Relaxed surfaces of W7Fe12Ga6 (R-3m)

Miller indices refer to the conventional cell with roughly a = 21.0 Å, c = 2.6 Å. A slab's termination, or an adsorbate's site, needn't be the most stable one. Unless it was free, the lattice is the bulk crystal's, which may come from another functional.

A (13-41) slab (60 Fe, 30 Ga and 35 W atoms, net moment 149 μB), relaxed in r2SCAN with the first 45 atoms held:
125
Lattice="12.4031 0 0 -5.4606 11.8365 0 0 0 26.1725" pbc="T T F"
Fe 4.476 0.092 11.229
W 3.411 2.508 11.212
W 2.259 4.96 11.159
Fe 1.111 7.338 11.173
Ga -0.145 9.537 11.281
Ga 6.943 0.545 11.601
Fe 3.653 7.426 11.567
Fe 4.846 5.147 11.651
Ga 2.739 9.745 11.706
Fe 5.878 2.794 11.797
Fe 8.377 2.913 12.04
Ga 6.056 7.799 12.131
Fe 9.409 0.56 12.186
Ga 7.313 5.163 12.237
Fe 5.142 10.118 12.27
W 10.845 3.199 12.626
Fe 9.78 5.615 12.608
Ga -3.463 8.007 12.556
W 11.996 0.747 12.678
Fe 7.683 10.206 12.664
Fe -2.178 10.463 12.976
W 2.259 0.96 13.115
W 1.111 3.424 13.086
W -0.036 5.889 13.058
Fe -1.06 8.222 13.196
W 3.781 3.65 13.547
W 2.63 6.102 13.494
Fe 1.482 8.479 13.508
Fe 4.846 1.234 13.565
Ga 0.225 10.679 13.617
Ga 7.313 1.686 13.936
Fe 4.024 8.568 13.903
Fe 5.217 6.289 13.987
Ga 3.109 10.886 14.041
Fe 6.249 3.936 14.132
Fe 8.748 4.055 14.375
Fe 9.78 1.701 14.521
Ga 6.427 8.94 14.466
Ga 7.683 6.304 14.572
Fe 5.512 11.259 14.605
Fe -2.253 6.756 14.943
Ga -3.092 9.148 14.891
W -0.036 1.888 15.013
W -1.188 4.341 14.961
Fe -4.349 11.347 14.999
Ga 5.465 5.642 7.462
Ga 6.354 3.121 7.564
Fe 7.662 0.956 7.71
Ga 8.265 5.793 7.721
Fe 4.482 7.993 7.791
Fe 3.256 10.379 7.765
W 10.174 0.95 7.979
W 5.805 10.389 8
Fe 9.023 3.36 8.128
Fe 6.974 8.026 8.159
W 0.381 1.162 8.33
W -0.771 3.589 8.392
W -4.032 10.572 8.416
Fe -2.953 8.278 8.487
Fe -1.788 5.988 8.676
W 1.856 3.803 8.822
Ga -0.491 8.387 8.762
W 2.983 1.369 8.857
Ga 2.184 8.37 8.913
Fe 0.76 6.179 8.957
Fe -1.498 10.775 9.045
Ga 0.995 10.971 8.978
Fe 4.424 3.961 9.301
Fe 3.32 6.221 9.264
Fe 5.516 1.581 9.449
Fe 8.016 1.909 9.838
Ga 6.896 4.143 9.911
Ga 5.677 6.716 9.855
Fe 4.652 9.082 9.909
Fe 3.527 11.396 9.902
W 10.514 2.079 10.249
Ga 8.511 6.823 10.249
Fe 9.384 4.484 10.344
Fe 7.307 9.1 10.338
W 6.158 11.455 10.294
W 0.754 2.289 10.703
W -0.407 4.743 10.709
Fe -2.578 9.349 10.692
W -3.595 11.69 10.715
Fe -1.426 7.106 10.882
Fe -1.812 11.579 15.29
W 2.63 2.106 15.464
W 1.469 4.56 15.469
W 0.357 6.996 15.458
Fe -0.66 9.337 15.48
Fe 5.242 2.365 15.828
Fe 1.858 9.585 15.834
Ga 6.115 0.025 15.924
W 4.112 4.77 15.924
W 3.008 7.23 15.879
Ga 8.949 0.133 16.318
Ga 7.73 2.706 16.262
Fe 6.61 4.94 16.335
Fe 5.639 7.289 16.27
Fe 4.513 9.603 16.263
Fe 9.11 5.268 16.723
Fe 11.306 0.628 16.908
Fe 10.202 2.888 16.871
Fe -1.74 7.91 17.127
Fe 1.463 0.669 17.215
Ga 8.17 7.714 17.194
W -0.76 5.479 17.316
Ga 6.981 10.315 17.259
W 0.367 3.046 17.35
Ga -2.747 10.298 17.411
Fe 4.011 0.861 17.497
Fe -0.284 10.407 17.686
W 2.994 3.26 17.78
W 1.842 5.686 17.843
W 0.794 8.113 17.756
Fe 5.603 3.488 18.045
Fe 2.191 10.659 18.013
W 4.452 5.899 18.193
W 3.36 8.296 18.172
Fe 5.91 8.307 18.408
Fe 4.683 10.692 18.382
Ga 6.361 1.056 18.452
Fe 6.964 5.893 18.463
Ga 8.272 3.728 18.608
Ga 9.161 1.207 18.711

A (21-31) slab (60 Fe, 30 Ga and 35 W atoms, net moment 149.5 μB), relaxed in r2SCAN with the first 45 atoms held:
125
Lattice="12.3101 0 0 5.8751 11.3363 0 0 0 26.5787" pbc="T T F"
Fe 6.788 2.859 11.204
Fe 7.987 0.586 11.336
Ga 4.049 7.524 11.28
Ga 5.502 4.991 11.391
Fe 15.224 9.741 11.446
Fe 3.203 0.772 11.839
W 1.941 3.091 11.832
W 12.909 5.444 11.776
Fe 11.564 7.716 11.78
Ga 10.111 9.793 11.838
W 10.405 0.908 12.346
W 9.062 3.261 12.291
Fe 7.801 5.58 12.283
Ga 6.768 7.895 12.285
Fe 5.315 9.972 12.342
Ga 5.502 1.361 12.732
Fe 13.965 7.947 12.676
Fe 3.016 5.766 12.786
Ga 12.83 10.164 12.842
Fe 4.216 3.493 12.918
Fe 7.717 10.379 13.173
W 12.909 1.267 13.319
W 11.564 3.63 13.289
W 10.219 5.992 13.26
Fe 8.976 8.216 13.405
Fe 6.601 3.767 13.661
Ga 16.172 8.432 13.736
Fe 7.801 1.494 13.793
Ga 5.315 5.898 13.847
Fe 15.037 10.649 13.903
W 12.722 6.352 14.233
Fe 11.377 8.623 14.236
Fe 3.016 1.68 14.296
W 14.065 3.999 14.288
Ga 9.924 10.7 14.294
W 8.876 4.168 14.747
Fe 7.614 6.487 14.74
Ga 6.581 8.803 14.741
W 10.219 1.815 14.802
Fe 17.439 10.88 14.799
Fe 13.778 8.854 15.133
Ga 5.315 2.269 15.188
Fe 15.14 6.673 15.243
Ga 12.643 11.071 15.299
Fe 4.029 4.4 15.374
Ga 7.136 6.184 7.386
W 9.494 1.443 7.458
W 16.677 10.545 7.477
Fe 8.153 3.787 7.664
Fe 5.733 8.363 7.769
Ga 11.72 10.918 7.84
Ga 13.17 8.607 7.943
Ga 4.428 6.316 8.011
Fe 3.245 4.109 8.118
Fe 14.296 6.355 8.108
Fe 4.473 1.701 8.233
W 11.922 1.863 8.299
W 10.601 4.166 8.346
W 6.776 10.883 8.393
Fe 8.001 8.625 8.488
Ga 5.722 3.992 8.591
Fe 9.331 6.416 8.652
Fe 6.987 1.875 8.84
Fe 14.112 11.007 8.882
Fe 15.577 8.711 8.967
Ga 10.386 8.813 9.123
W 2.097 2.144 9.298
W 13.071 4.484 9.253
Fe 11.797 6.753 9.345
Fe 9.223 11.115 9.383
W 9.288 2.349 9.799
W 16.479 11.322 9.841
Fe 7.93 4.653 9.913
Ga 6.833 6.913 9.917
Fe 5.558 9.111 10.004
Ga 5.608 0.449 10.347
Fe 14.097 7.123 10.33
Fe 4.382 2.691 10.439
Fe 3.164 4.977 10.352
Ga 12.954 9.348 10.419
W 0.789 0.378 10.817
W 11.759 2.71 10.797
W 10.417 5.073 10.785
Fe 7.901 9.5 10.777
Fe 9.174 7.338 10.961
Fe 7.518 11.258 15.618
W 12.711 2.187 15.794
W 11.368 4.55 15.782
W 10.028 6.881 15.762
Fe 8.791 9.096 15.802
Fe 6.435 4.568 16.139
Fe 9.03 0.137 16.249
Fe 7.653 2.282 16.227
Ga 5.209 6.81 16.232
Ga 16.048 9.248 16.16
Fe 11.134 9.485 16.575
Ga 3.984 0.346 16.662
Fe 2.887 2.606 16.666
W 12.523 7.274 16.738
W 13.839 4.911 16.78
Fe 11.33 0.506 17.234
Fe 7.469 7.481 17.196
W 10.056 2.776 17.326
W 8.72 5.115 17.281
Ga 6.306 9.783 17.456
Fe 13.425 9.885 17.611
Fe 3.83 5.384 17.739
Fe 14.89 7.589 17.697
Fe 1.486 0.844 17.926
Ga 5.095 3.268 17.988
Fe 8.691 9.971 18.091
W 12.526 3.093 18.232
W 9.916 7.713 18.186
W 11.205 5.396 18.279
Fe 6.344 5.558 18.346
Fe 8.831 0.904 18.471
Fe 7.572 3.151 18.461
Ga 6.389 0.943 18.567
Ga 15.832 9.989 18.636
Ga 4.972 7.678 18.738
Fe 10.959 10.233 18.81
Fe 2.664 3.473 18.915
W 13.634 5.817 19.121
W 12.325 8.05 19.101
Ga 3.681 1.076 19.193

A (02-21) slab (60 Fe, 30 Ga and 35 W atoms, net moment 148.9 μB), relaxed in r2SCAN with the first 46 atoms held:
125
Lattice="12.4031 0 0 -5.8311 10.947 0 0 0 27.3641" pbc="T T F"
Fe 4.476 3.224 11.385
Fe 0.741 5.466 11.385
W 5.795 9.652 11.45
Fe 3.283 5.468 11.789
W 10.474 1.113 11.922
W -3.942 9.768 11.922
Ga 6.943 3.114 11.96
Ga -0.516 7.591 11.96
W 0.741 1.234 12.42
Fe 9.409 3.476 12.42
Ga 5.686 5.712 12.42
Ga 2.368 7.704 12.42
Fe -1.355 9.939 12.42
W 3.411 1.356 12.918
W -0.407 3.648 12.918
Ga 8.57 5.824 12.879
Ga 1.111 10.302 12.879
Fe 4.771 7.948 13.05
W 2.259 3.763 13.389
Fe 7.313 7.95 13.454
Fe 3.578 10.192 13.454
Fe 5.878 1.511 13.551
Fe -1.43 5.898 13.551
Fe 8.377 1.575 13.813
Fe -2.548 8.134 13.813
Fe 4.846 3.841 13.91
Fe 1.111 6.083 13.91
W 6.165 10.269 13.975
Fe 3.653 6.085 14.314
W 10.845 1.73 14.446
W -3.572 10.385 14.446
Ga 7.313 3.731 14.485
Ga -0.145 8.208 14.485
W 1.111 1.851 14.944
Fe 9.78 4.094 14.944
Ga 6.056 6.329 14.944
Ga 2.739 8.321 14.944
Fe -0.985 10.556 14.944
W 3.781 1.973 15.442
W -0.036 4.265 15.442
Ga 8.94 6.441 15.404
Ga 1.482 10.919 15.404
Fe 5.142 8.565 15.575
W 2.63 4.38 15.914
Fe 7.683 8.567 15.979
Fe 3.949 10.809 15.979
W 0.02 0.048 7.449
Ga 5.265 4.521 7.558
Fe -2.078 8.804 7.726
Ga 7.96 4.595 7.828
Ga 0.478 9.153 7.831
W 2.605 0.166 7.891
W -1.115 2.381 7.906
Fe 4.185 6.796 8.194
W 1.481 2.532 8.355
Ga 1.692 6.847 8.535
Fe 6.634 6.759 8.591
Fe 5.101 0.255 8.654
Fe -2.143 4.662 8.701
Fe 2.883 9.044 8.719
Fe 4.057 2.622 8.883
W 5.449 9.081 8.888
Fe 7.644 0.265 9.034
Fe 0.4 4.766 8.964
Fe -3.293 6.907 8.955
Ga 6.542 2.474 9.053
Ga -0.862 6.911 9.12
W 10.134 0.493 9.325
Fe 2.923 4.842 9.302
W -4.335 9.168 9.284
W 0.369 0.614 9.858
Fe 8.983 2.757 9.854
Ga 5.308 5.149 10.014
Fe -1.735 9.268 10.013
W 3.016 0.732 10.356
W -0.794 2.991 10.355
Ga 8.184 5.136 10.409
Fe 4.243 7.405 10.518
Ga 0.735 9.49 10.47
W 1.88 3.135 10.859
Fe 5.519 0.913 11.021
Fe -1.751 5.315 11.038
Fe 6.966 7.351 10.964
Fe 3.206 9.656 11.028
Fe -2.936 7.526 11.348
Fe 8.018 0.981 11.352
Fe 6.236 2.102 16.025
Fe -1.043 6.505 16.019
Fe 8.732 2.173 16.347
Fe 5.218 4.379 16.332
Fe -2.224 8.706 16.329
Fe 1.465 6.678 16.388
W 6.552 10.907 16.512
Ga 7.679 4.529 16.9
Fe 4.153 6.617 16.85
W 2.642 0.085 16.991
W -1.166 2.348 17.002
Ga 0.245 8.874 16.957
Fe -2.255 4.753 17.342
Ga 3.124 8.895 17.348
Fe 5.252 0.294 17.498
W 1.498 2.489 17.585
W 4.093 2.585 17.994
W 0.365 4.829 18.032
Fe 5.517 9.179 18.038
Ga 7.683 0.596 18.303
Ga -3.092 7.106 18.256
Fe 6.596 2.814 18.357
W 2.988 4.95 18.414
Fe -0.658 7.104 18.432
Fe -4.355 9.256 18.387
Fe 10.177 0.446 18.455
Fe 5.537 4.996 18.632
Fe 9.158 2.828 18.71
Fe -1.821 9.366 18.669
Fe 1.827 7.245 18.75
Ga 6.76 7.191 18.855
W 0.375 0.559 19.003
Fe 4.265 7.25 19.162
W 2.976 0.637 19.375
W -0.802 2.889 19.407
Ga 7.94 4.862 19.537
Fe -1.893 5.213 19.626
Ga 0.472 9.354 19.553
Ga 3.157 9.508 19.807
